Relaxed structures from a DFT study of these cases:
- RuO4 adsorbed on a full inhibitor layer of isopropanol (bound by iPrOH → C3H7O* + ½ H2; 5.0 per nm²) on bare TiN(100)
- the reaction RuO4 → RuO3* + O* at a full inhibitor layer of isopropanol (bound by iPrOH → C3H7O* + ½ H2; 5.0 per nm²) on bare TiN(100)
- the reaction RuO4 → RuO3* + O* at a full inhibitor layer of isopropanol (bound by iPrOH → C3H7O* + ½ H2; 5.0 per nm²), less one molecule per cell, on bare TiN(100)

They can include metastable forms and reference structures, such as a clean host or a free molecule. Learned potentials proposed many of the starting structures, and made any amorphous part.

A slab (C27H63N80O9Ti80), relaxed in r2SCAN+rVV10 with the first 80 atoms held:
259
Lattice="13.3585 0 0 0 13.3585 0 0 0 25" pbc="T T F"
N 0 0 6
N 6.679 0 6
Ti 4.676 0.668 6
Ti 11.355 0.668 6
N 2.672 1.336 6
N 9.351 1.336 6
Ti 0.668 2.004 6
Ti 7.347 2.004 6
N 5.343 2.672 6
N 12.023 2.672 6
Ti 3.34 3.34 6
Ti 10.019 3.34 6
N 1.336 4.008 6
N 8.015 4.008 6
Ti 6.011 4.676 6
Ti 12.691 4.676 6
N 4.008 5.343 6
N 10.687 5.343 6
Ti 2.004 6.011 6
Ti 8.683 6.011 6
N 0 6.679 6
N 6.679 6.679 6
Ti 4.676 7.347 6
Ti 11.355 7.347 6
N 2.672 8.015 6
N 9.351 8.015 6
Ti 0.668 8.683 6
Ti 7.347 8.683 6
N 5.343 9.351 6
N 12.023 9.351 6
Ti 3.34 10.019 6
Ti 10.019 10.019 6
N 1.336 10.687 6
N 8.015 10.687 6
Ti 6.011 11.355 6
Ti 12.691 11.355 6
N 4.008 12.023 6
N 10.687 12.023 6
Ti 2.004 12.691 6
Ti 8.683 12.691 6
Ti 0 0 8.112
Ti 6.679 0 8.112
N 4.676 0.668 8.112
N 11.355 0.668 8.112
Ti 2.672 1.336 8.112
Ti 9.351 1.336 8.112
N 0.668 2.004 8.112
N 7.347 2.004 8.112
Ti 5.343 2.672 8.112
Ti 12.023 2.672 8.112
N 3.34 3.34 8.112
N 10.019 3.34 8.112
Ti 1.336 4.008 8.112
Ti 8.015 4.008 8.112
N 6.011 4.676 8.112
N 12.691 4.676 8.112
Ti 4.008 5.343 8.112
Ti 10.687 5.343 8.112
N 2.004 6.011 8.112
N 8.683 6.011 8.112
Ti 0 6.679 8.112
Ti 6.679 6.679 8.112
N 4.676 7.347 8.112
N 11.355 7.347 8.112
Ti 2.672 8.015 8.112
Ti 9.351 8.015 8.112
N 0.668 8.683 8.112
N 7.347 8.683 8.112
Ti 5.343 9.351 8.112
Ti 12.023 9.351 8.112
N 3.34 10.019 8.112
N 10.019 10.019 8.112
Ti 1.336 10.687 8.112
Ti 8.015 10.687 8.112
N 6.011 11.355 8.112
N 12.691 11.355 8.112
Ti 4.008 12.023 8.112
Ti 10.687 12.023 8.112
N 2.004 12.691 8.112
N 8.683 12.691 8.112
N 6.678 -0.001 10.229
Ti 4.687 0.713 10.215
Ti 11.369 0.669 10.226
N 2.672 1.334 10.229
Ti 0.677 2.008 10.236
Ti 7.354 2.018 10.229
N 12.028 2.675 10.233
Ti 3.326 3.34 10.234
Ti 10.017 3.337 10.235
N 8.019 4.014 10.233
Ti 6.013 4.67 10.237
Ti 12.702 4.676 10.237
N 4.011 5.351 10.242
Ti 2.008 6.021 10.241
Ti 8.691 6.011 10.237
N 0.004 6.68 10.232
Ti 11.357 7.333 10.232
Ti 4.688 7.373 10.235
N 9.347 8.014 10.229
Ti 0.653 8.691 10.238
Ti 7.316 8.654 10.211
Ti 3.348 9.972 10.216
Ti 10.05 9.999 10.221
N 1.342 10.685 10.232
N 8.024 10.687 10.235
Ti 5.999 11.323 10.209
Ti 12.689 11.358 10.229
N 3.999 12.024 10.239
N 10.685 12.024 10.228
Ti 1.972 12.699 10.228
Ti 8.698 12.74 10.212
N 13.356 0.002 10.269
N 9.357 1.346 10.263
N 5.344 2.682 10.266
N 1.339 4.011 10.268
N 10.691 5.339 10.267
N 6.678 6.67 10.269
N 2.668 8.01 10.271
N 12.025 9.349 10.267
N 5.344 9.35 10.27
Ti 6.688 0.015 12.198
Ti 2.671 1.335 12.229
Ti 12.035 2.662 12.221
Ti 8.016 4.013 12.239
Ti 4.008 5.331 12.224
Ti 0.004 6.69 12.229
Ti 9.362 8.004 12.228
Ti 1.319 10.695 12.227
Ti 8.002 10.695 12.196
Ti 4.023 12.01 12.205
Ti 10.681 12.032 12.211
N 4.681 0.651 12.322
N 11.354 0.669 12.316
N 0.669 1.992 12.336
N 7.351 2.002 12.315
N 3.334 3.346 12.332
N 10.028 3.333 12.323
N 6.007 4.661 12.334
N 12.703 4.673 12.328
N 2.011 6.012 12.333
N 8.683 6.016 12.323
N 4.675 7.347 12.316
N 11.353 7.331 12.321
N 0.649 8.693 12.327
N 7.368 8.694 12.296
N 3.335 10.033 12.326
N 10.001 10.035 12.326
N 12.679 11.349 12.314
N 6.021 11.382 12.316
N 2.017 12.687 12.336
N 8.675 12.692 12.343
Ti 9.357 1.339 12.594
Ti 5.343 2.658 12.58
Ti 1.338 4.011 12.622
Ti 10.698 5.327 12.589
Ti 6.677 6.693 12.572
Ti 2.683 8.037 12.585
Ti 5.364 9.37 12.557
Ti 11.99 9.354 12.574
Ti 0 13.346 12.585
O 9.328 1.354 14.426
O 5.289 2.472 14.4
O 1.261 3.994 14.441
O 10.635 5.216 14.409
O 6.585 6.698 14.38
O 2.611 8.021 14.404
H 9 8.617 14.379
O 11.801 9.313 14.399
O 5.477 9.483 14.363
O 13.304 13.153 14.402
H 3.052 0.689 14.471
H 8.263 3.567 14.509
H 0.839 10.42 14.468
H 0.267 6.529 14.551
H 12.252 2.553 14.651
H 4.322 5.162 14.727
H 9.406 12.054 14.689
H 8.127 5.337 14.884
H 10.174 7.325 14.864
H 6.986 11.631 14.868
H 4.425 11.899 14.874
H 1.933 11.759 14.986
H 5.363 0.563 15.111
C 9.726 8.283 15.135
H 2.873 2.315 15.199
C 8.519 4.376 15.212
H 0.155 8.177 15.218
C 1.039 11.189 15.228
H 12.303 11.585 15.237
C 3.36 1.343 15.3
C 4.875 1.526 15.348
H 4.956 7.48 15.283
H 0.271 1.769 15.417
H 10.432 3.438 15.377
C 10.023 4.451 15.429
H 13.001 4.744 15.419
H 2.5 6.243 15.379
C 0.581 7.189 15.372
C 10.803 9.331 15.392
H 10.338 10.322 15.375
C 13.233 12.148 15.383
H 7.837 0.423 15.462
C 8.922 0.611 15.544
C 12.952 2.616 15.495
C 0.356 3.92 15.523
C 5.694 6.694 15.471
C 2.093 7.258 15.465
H 3.459 10.542 15.504
H 10.744 12.877 15.518
H 5.71 4.534 15.594
C 4.993 5.352 15.575
C 5.547 10.19 15.56
H 7.708 10.19 15.618
C 9.677 12.656 15.559
C 6.883 10.903 15.679
C 4.362 11.127 15.654
H 9.12 8.121 16.029
H 7.995 4.109 16.133
H 1.222 10.628 16.146
H 2.988 0.853 16.204
H 0.152 6.753 16.276
H 12.347 2.513 16.399
H 5.463 9.467 16.386
H 4.374 5.311 16.476
H 9.468 12.074 16.46
H 7.005 7.942 16.649
H 6.96 11.443 16.627
H 4.311 11.638 16.62
C 5.324 1.956 16.738
H 6.39 2.185 16.734
C 9.189 1.37 16.836
H 8.68 2.331 16.848
C 1.112 4.055 16.84
H 1.764 4.927 16.831
C 10.357 5.054 16.787
C 6.46 7.003 16.751
C 2.52 7.862 16.797
H 3.598 8.021 16.821
C 11.423 9.124 16.769
C 13.231 12.774 16.771
H 12.416 0.13 16.879
H 11.434 5.202 16.887
H 9.865 6.02 16.916
H 11.747 8.09 16.898
H 12.287 9.776 16.904
H 10.262 1.545 16.95
H 1.726 3.17 17.019
H 7.178 6.211 16.973
H 2.027 8.824 16.954
H 0.813 13.301 16.951
H 4.778 2.845 17.058
H 5.142 1.157 17.462
H 10.69 9.354 17.547
H 13.116 12.001 17.534
H 10.025 4.39 17.589
H 5.774 7.09 17.597
H 2.246 7.202 17.623
H 8.842 0.786 17.691
H 0.408 4.155 17.67

A slab (C27H63N80O13RuTi80), relaxed in r2SCAN+rVV10 with the first 80 atoms held:
264
Lattice="13.3585 0 0 0 13.3585 0 0 0 27.5" pbc="T T F"
N 0 0 6
N 6.679 0 6
Ti 4.676 0.668 6
Ti 11.355 0.668 6
N 2.672 1.336 6
N 9.351 1.336 6
Ti 0.668 2.004 6
Ti 7.347 2.004 6
N 5.343 2.672 6
N 12.023 2.672 6
Ti 3.34 3.34 6
Ti 10.019 3.34 6
N 1.336 4.008 6
N 8.015 4.008 6
Ti 6.011 4.676 6
Ti 12.691 4.676 6
N 4.008 5.343 6
N 10.687 5.343 6
Ti 2.004 6.011 6
Ti 8.683 6.011 6
N 0 6.679 6
N 6.679 6.679 6
Ti 4.676 7.347 6
Ti 11.355 7.347 6
N 2.672 8.015 6
N 9.351 8.015 6
Ti 0.668 8.683 6
Ti 7.347 8.683 6
N 5.343 9.351 6
N 12.023 9.351 6
Ti 3.34 10.019 6
Ti 10.019 10.019 6
N 1.336 10.687 6
N 8.015 10.687 6
Ti 6.011 11.355 6
Ti 12.691 11.355 6
N 4.008 12.023 6
N 10.687 12.023 6
Ti 2.004 12.691 6
Ti 8.683 12.691 6
Ti 0 0 8.112
Ti 6.679 0 8.112
N 4.676 0.668 8.112
N 11.355 0.668 8.112
Ti 2.672 1.336 8.112
Ti 9.351 1.336 8.112
N 0.668 2.004 8.112
N 7.347 2.004 8.112
Ti 5.343 2.672 8.112
Ti 12.023 2.672 8.112
N 3.34 3.34 8.112
N 10.019 3.34 8.112
Ti 1.336 4.008 8.112
Ti 8.015 4.008 8.112
N 6.011 4.676 8.112
N 12.691 4.676 8.112
Ti 4.008 5.343 8.112
Ti 10.687 5.343 8.112
N 2.004 6.011 8.112
N 8.683 6.011 8.112
Ti 0 6.679 8.112
Ti 6.679 6.679 8.112
N 4.676 7.347 8.112
N 11.355 7.347 8.112
Ti 2.672 8.015 8.112
Ti 9.351 8.015 8.112
N 0.668 8.683 8.112
N 7.347 8.683 8.112
Ti 5.343 9.351 8.112
Ti 12.023 9.351 8.112
N 3.34 10.019 8.112
N 10.019 10.019 8.112
Ti 1.336 10.687 8.112
Ti 8.015 10.687 8.112
N 6.011 11.355 8.112
N 12.691 11.355 8.112
Ti 4.008 12.023 8.112
Ti 10.687 12.023 8.112
N 2.004 12.691 8.112
N 8.683 12.691 8.112
N 13.351 0 10.2
Ti 4.672 0.704 10.232
Ti 11.376 0.655 10.246
N 2.662 1.327 10.238
Ti 7.359 2.008 10.225
N 12.025 2.672 10.226
Ti 3.318 3.32 10.237
Ti 10.024 3.34 10.237
N 8.021 4.019 10.241
Ti 6.009 4.662 10.225
Ti 12.702 4.682 10.22
N 4.01 5.343 10.236
Ti 2.011 6.012 10.222
Ti 8.689 6.037 10.223
N -0.001 6.682 10.226
Ti 11.336 7.348 10.217
Ti 4.698 7.376 10.219
N 9.349 8.018 10.234
Ti 0.662 8.685 10.229
Ti 3.361 9.984 10.21
N 1.339 10.688 10.235
N 8.022 10.691 10.229
Ti 6.042 11.317 10.209
Ti 12.668 11.387 10.237
Ti 8.733 12.697 10.237
N 6.688 13.354 10.24
N 9.356 1.342 10.254
Ti 0.66 1.974 10.273
N 5.342 2.675 10.261
N 1.332 4 10.262
N 10.688 5.346 10.258
N 6.68 6.676 10.256
N 2.674 8.009 10.261
Ti 7.347 8.683 10.251
N 5.35 9.352 10.266
N 12.027 9.351 10.269
Ti 10.015 10.018 10.285
N 4.004 12.026 10.253
N 10.692 12.02 10.299
Ti 1.945 12.711 10.257
Ti 6.683 0.03 12.211
Ti 12.044 2.68 12.231
Ti 8.016 4.011 12.227
Ti 4 5.321 12.21
Ti 0.022 6.674 12.221
Ti 1.35 10.693 12.223
Ti 4.02 12.019 12.236
N 4.684 0.655 12.334
N 11.349 0.76 12.264
Ti 2.633 1.312 12.261
N 0.655 1.978 12.339
N 7.352 2.011 12.318
N 3.318 3.345 12.328
N 10.016 3.353 12.305
N 6.003 4.663 12.314
N 12.696 4.683 12.286
N 2.013 5.989 12.302
N 8.675 6.004 12.304
N 4.673 7.339 12.286
N 11.382 7.341 12.288
N 0.672 8.679 12.313
N 7.312 8.675 12.261
N 3.322 10.023 12.294
N 10.021 9.995 12.299
N 12.749 11.317 12.253
N 6.01 11.386 12.286
N 8.704 12.719 12.32
N 1.997 12.672 12.365
Ti 2.684 7.996 12.543
Ti 12.061 9.317 12.513
Ti 9.344 1.363 12.638
Ti 5.35 2.673 12.582
Ti 1.319 4.005 12.599
Ti 10.706 5.362 12.593
Ti 6.652 6.689 12.582
Ti 9.336 7.988 12.559
Ti 5.332 9.362 12.585
Ti 7.989 10.725 12.621
Ti 10.724 12.028 12.627
Ti 13.163 13.252 13.171
O 11.73 12.568 14.106
H 11.658 3.286 14.229
H 0.362 6.135 14.334
O 9.392 8.208 14.287
H 3.037 0.839 14.387
O 9.239 1.36 14.433
O 5.317 2.608 14.397
O 1.06 3.974 14.398
O 10.707 5.37 14.384
O 6.543 6.714 14.355
O 2.642 7.824 14.36
O 5.167 9.556 14.36
Ru 9.894 10.147 14.422
O 7.94 10.607 14.361
H 3.3 11.674 14.4
O 11.975 9.453 14.457
H 0.916 11.122 14.507
H 5.063 12.124 14.511
H 7.082 13.091 14.645
H 12.815 1.91 14.658
H 8.743 3.722 14.726
H 0.091 7.838 14.83
H 1.287 9.382 14.758
O 0.567 0.22 14.867
H 2.808 2.57 14.87
H 4.418 5.223 14.932
H 8.108 5.393 14.938
C 12.345 2.839 14.961
C 4.21 11.665 15.016
C 3.259 1.614 15.135
C 0.55 6.895 15.101
H 2.468 5.991 15.234
C 0.81 10.258 15.184
H 5.231 0.787 15.275
H 7.568 2.068 15.34
C 2.048 6.999 15.339
C 4.747 1.762 15.372
C 0.027 3.862 15.364
C 8.699 4.597 15.386
H 12.861 4.814 15.408
H 5.076 7.575 15.43
C 4.594 10.254 15.44
C 8.323 1.292 15.519
C 12.7 10.051 15.534
C 10.115 5.082 15.633
C 5.808 6.772 15.557
C 7.655 13.296 15.559
H 3.686 9.709 15.728
H 12.216 11.017 15.656
H 8.392 12.499 15.657
H 11.686 2.591 15.785
H 5.829 4.636 15.792
C 5.105 5.448 15.757
O 10.103 11.045 15.875
H 3.983 12.289 15.88
H 2.758 1.251 16.023
H 0.037 6.528 15.988
H 11.51 0.413 16.063
H 10.692 4.264 16.081
H 1.381 10.533 16.073
H 13.304 12.08 16.057
H 9.676 7.129 16.154
C 0.2 13.116 16.177
H 8.218 4.276 16.312
H 6.52 10.709 16.282
H 6.957 13.243 16.398
H 7.355 7.959 16.473
C 10.213 6.276 16.564
C 5.56 10.31 16.613
H 1.135 2.625 16.745
C 0.655 3.601 16.721
H 4.524 5.453 16.682
H 11.258 6.559 16.694
C 6.736 7.095 16.716
C 2.379 7.509 16.737
C 12.315 0.379 16.792
C 9.032 1.551 16.838
C 5.006 2.274 16.783
H 9.661 2.44 16.784
C 12.472 9.321 16.85
H 2.245 12.671 16.78
H 6.055 2.539 16.922
H 1.412 4.362 16.929
H 7.387 6.252 16.94
H 3.458 7.596 16.866
H 12.983 8.365 16.923
H 1.932 8.485 16.925
H 4.393 3.149 17.001
H 11.403 9.17 16.993
H 5.725 9.321 17.027
H 9.651 0.695 17.107
H 12.496 1.367 17.216
C 1.346 13.138 17.179
H 5.147 10.943 17.403
H 1.59 0.783 17.533
H 4.75 1.491 17.502
H 13.257 3.642 17.508
H 9.806 6.013 17.544
H 1.999 6.812 17.487
H 8.293 1.701 17.629
H 6.151 7.311 17.614
H 11.991 13.081 17.604
H 12.828 9.961 17.663
H 1.031 12.562 18.054

A slab (C27H63N80O13RuTi80, net moment 0.9 μB), relaxed in r2SCAN+rVV10 with the first 80 atoms held:
264
Lattice="13.3585 0 0 0 13.3585 0 0 0 27.5" pbc="T T F"
N 0 0 6
N 6.679 0 6
Ti 4.676 0.668 6
Ti 11.355 0.668 6
N 2.672 1.336 6
N 9.351 1.336 6
Ti 0.668 2.004 6
Ti 7.347 2.004 6
N 5.343 2.672 6
N 12.023 2.672 6
Ti 3.34 3.34 6
Ti 10.019 3.34 6
N 1.336 4.008 6
N 8.015 4.008 6
Ti 6.011 4.676 6
Ti 12.691 4.676 6
N 4.008 5.343 6
N 10.687 5.343 6
Ti 2.004 6.011 6
Ti 8.683 6.011 6
N 0 6.679 6
N 6.679 6.679 6
Ti 4.676 7.347 6
Ti 11.355 7.347 6
N 2.672 8.015 6
N 9.351 8.015 6
Ti 0.668 8.683 6
Ti 7.347 8.683 6
N 5.343 9.351 6
N 12.023 9.351 6
Ti 3.34 10.019 6
Ti 10.019 10.019 6
N 1.336 10.687 6
N 8.015 10.687 6
Ti 6.011 11.355 6
Ti 12.691 11.355 6
N 4.008 12.023 6
N 10.687 12.023 6
Ti 2.004 12.691 6
Ti 8.683 12.691 6
Ti 0 0 8.112
Ti 6.679 0 8.112
N 4.676 0.668 8.112
N 11.355 0.668 8.112
Ti 2.672 1.336 8.112
Ti 9.351 1.336 8.112
N 0.668 2.004 8.112
N 7.347 2.004 8.112
Ti 5.343 2.672 8.112
Ti 12.023 2.672 8.112
N 3.34 3.34 8.112
N 10.019 3.34 8.112
Ti 1.336 4.008 8.112
Ti 8.015 4.008 8.112
N 6.011 4.676 8.112
N 12.691 4.676 8.112
Ti 4.008 5.343 8.112
Ti 10.687 5.343 8.112
N 2.004 6.011 8.112
N 8.683 6.011 8.112
Ti 0 6.679 8.112
Ti 6.679 6.679 8.112
N 4.676 7.347 8.112
N 11.355 7.347 8.112
Ti 2.672 8.015 8.112
Ti 9.351 8.015 8.112
N 0.668 8.683 8.112
N 7.347 8.683 8.112
Ti 5.343 9.351 8.112
Ti 12.023 9.351 8.112
N 3.34 10.019 8.112
N 10.019 10.019 8.112
Ti 1.336 10.687 8.112
Ti 8.015 10.687 8.112
N 6.011 11.355 8.112
N 12.691 11.355 8.112
Ti 4.008 12.023 8.112
Ti 10.687 12.023 8.112
N 2.004 12.691 8.112
N 8.683 12.691 8.112
N 13.351 0 10.2
Ti 4.672 0.705 10.231
Ti 11.375 0.654 10.247
N 2.662 1.327 10.238
Ti 7.359 2.009 10.225
N 12.025 2.671 10.226
Ti 3.319 3.32 10.237
Ti 10.024 3.34 10.238
N 8.022 4.02 10.241
Ti 6.009 4.662 10.225
Ti 12.701 4.681 10.219
N 4.01 5.343 10.236
Ti 2.011 6.011 10.222
Ti 8.69 6.038 10.224
N 0 6.681 10.225
Ti 11.337 7.347 10.216
Ti 4.698 7.376 10.219
N 9.349 8.019 10.235
Ti 0.667 8.684 10.222
Ti 3.361 9.985 10.209
N 1.339 10.688 10.234
N 8.023 10.691 10.233
Ti 6.042 11.317 10.207
Ti 12.667 11.389 10.237
Ti 8.734 12.697 10.237
N 6.688 13.355 10.239
N 9.356 1.342 10.255
Ti 0.66 1.974 10.273
N 5.342 2.675 10.261
N 1.333 4 10.262
N 10.688 5.346 10.259
N 6.681 6.677 10.256
N 2.675 8.008 10.261
Ti 7.346 8.682 10.251
N 5.35 9.352 10.266
N 12.025 9.351 10.276
Ti 10.007 10.018 10.266
N 4.005 12.027 10.252
N 10.691 12.019 10.299
Ti 1.947 12.711 10.256
Ti 6.684 0.032 12.209
Ti 12.044 2.68 12.231
Ti 8.016 4.012 12.227
Ti 4.001 5.321 12.21
Ti 0.021 6.67 12.219
Ti 1.353 10.698 12.221
Ti 4.023 12.021 12.235
N 4.683 0.657 12.334
N 11.349 0.758 12.264
Ti 2.632 1.312 12.261
N 0.654 1.977 12.34
N 7.352 2.012 12.317
N 3.318 3.345 12.328
N 10.016 3.352 12.305
N 6.004 4.663 12.314
N 12.696 4.682 12.286
N 2.014 5.987 12.302
N 8.676 6.007 12.305
N 4.672 7.339 12.286
N 11.383 7.34 12.288
N 0.671 8.68 12.311
N 7.313 8.677 12.26
N 3.322 10.023 12.293
N 10.023 9.996 12.306
N 12.751 11.319 12.252
N 6.009 11.387 12.287
N 8.703 12.715 12.323
N 1.997 12.673 12.365
Ti 2.684 7.995 12.539
Ti 12.084 9.309 12.49
Ti 9.344 1.361 12.636
Ti 5.35 2.672 12.582
Ti 1.319 4.005 12.599
Ti 10.704 5.367 12.591
Ti 6.658 6.693 12.58
Ti 9.344 8 12.556
Ti 5.329 9.36 12.583
Ti 7.971 10.73 12.621
Ti 10.721 12.021 12.634
Ti 13.161 13.252 13.167
O 11.726 12.565 14.107
H 11.658 3.286 14.229
H 0.354 6.134 14.333
O 9.395 8.234 14.288
H 3.03 0.841 14.385
O 9.234 1.356 14.432
O 5.314 2.606 14.397
O 1.059 3.974 14.398
O 10.706 5.374 14.383
O 6.549 6.718 14.354
O 2.636 7.826 14.358
O 11.955 9.454 14.437
O 5.162 9.555 14.359
O 7.923 10.586 14.359
H 3.297 11.675 14.399
Ru 9.882 10.164 14.463
H 0.916 11.121 14.499
H 5.06 12.122 14.51
H 7.057 13.108 14.634
H 12.813 1.91 14.659
H 8.749 3.719 14.724
H 1.275 9.376 14.74
H 0.084 7.837 14.825
O 0.564 0.214 14.867
H 2.802 2.573 14.865
H 4.411 5.231 14.91
H 8.105 5.387 14.935
C 12.344 2.839 14.961
C 4.206 11.663 15.016
C 3.252 1.618 15.131
C 0.542 6.896 15.098
H 2.46 5.992 15.231
C 0.8 10.253 15.168
H 5.22 0.786 15.277
H 7.566 2.075 15.336
C 2.041 7.001 15.336
C 4.739 1.763 15.372
C 0.027 3.862 15.365
C 8.7 4.594 15.383
H 12.859 4.814 15.409
H 5.076 7.577 15.423
C 4.589 10.252 15.438
C 8.314 1.293 15.513
C 12.688 10.057 15.513
C 7.633 13.304 15.549
C 10.113 5.084 15.631
C 5.805 6.771 15.55
H 12.218 11.029 15.624
H 8.362 12.5 15.644
C 5.096 5.448 15.739
H 3.68 9.707 15.724
H 11.684 2.592 15.786
H 5.816 4.634 15.771
O 10.077 11.095 15.891
H 3.98 12.287 15.88
H 2.749 1.256 16.019
H 0.03 6.531 15.986
H 11.51 0.412 16.064
H 10.692 4.27 16.081
H 9.664 7.131 16.148
H 1.369 10.519 16.062
H 13.305 12.075 16.062
C 0.199 13.113 16.177
H 8.219 4.271 16.309
H 6.512 10.709 16.285
H 6.934 13.254 16.387
H 7.349 7.948 16.484
C 10.204 6.281 16.561
C 5.553 10.306 16.613
H 1.133 2.625 16.746
C 0.654 3.601 16.722
H 4.511 5.449 16.662
H 11.248 6.569 16.693
C 6.725 7.085 16.719
C 2.372 7.51 16.734
C 12.315 0.377 16.792
C 9.024 1.542 16.835
C 4.997 2.277 16.782
H 9.656 2.428 16.785
C 12.453 9.334 16.832
H 2.244 12.67 16.78
H 6.046 2.54 16.922
H 1.411 4.361 16.929
H 7.372 6.238 16.942
H 3.45 7.597 16.864
H 12.963 8.378 16.91
H 1.924 8.485 16.923
H 4.385 3.154 16.998
H 11.384 9.183 16.975
H 5.72 9.315 17.023
H 9.638 0.682 17.099
H 12.497 1.365 17.215
C 1.346 13.138 17.179
H 5.137 10.934 17.405
H 1.591 0.783 17.531
H 4.739 1.496 17.502
H 13.256 3.642 17.509
H 9.795 6.018 17.54
H 1.991 6.811 17.484
H 8.285 1.692 17.626
H 6.134 7.298 17.613
H 12.808 9.977 17.643
H 11.99 13.081 17.606
H 1.032 12.564 18.055
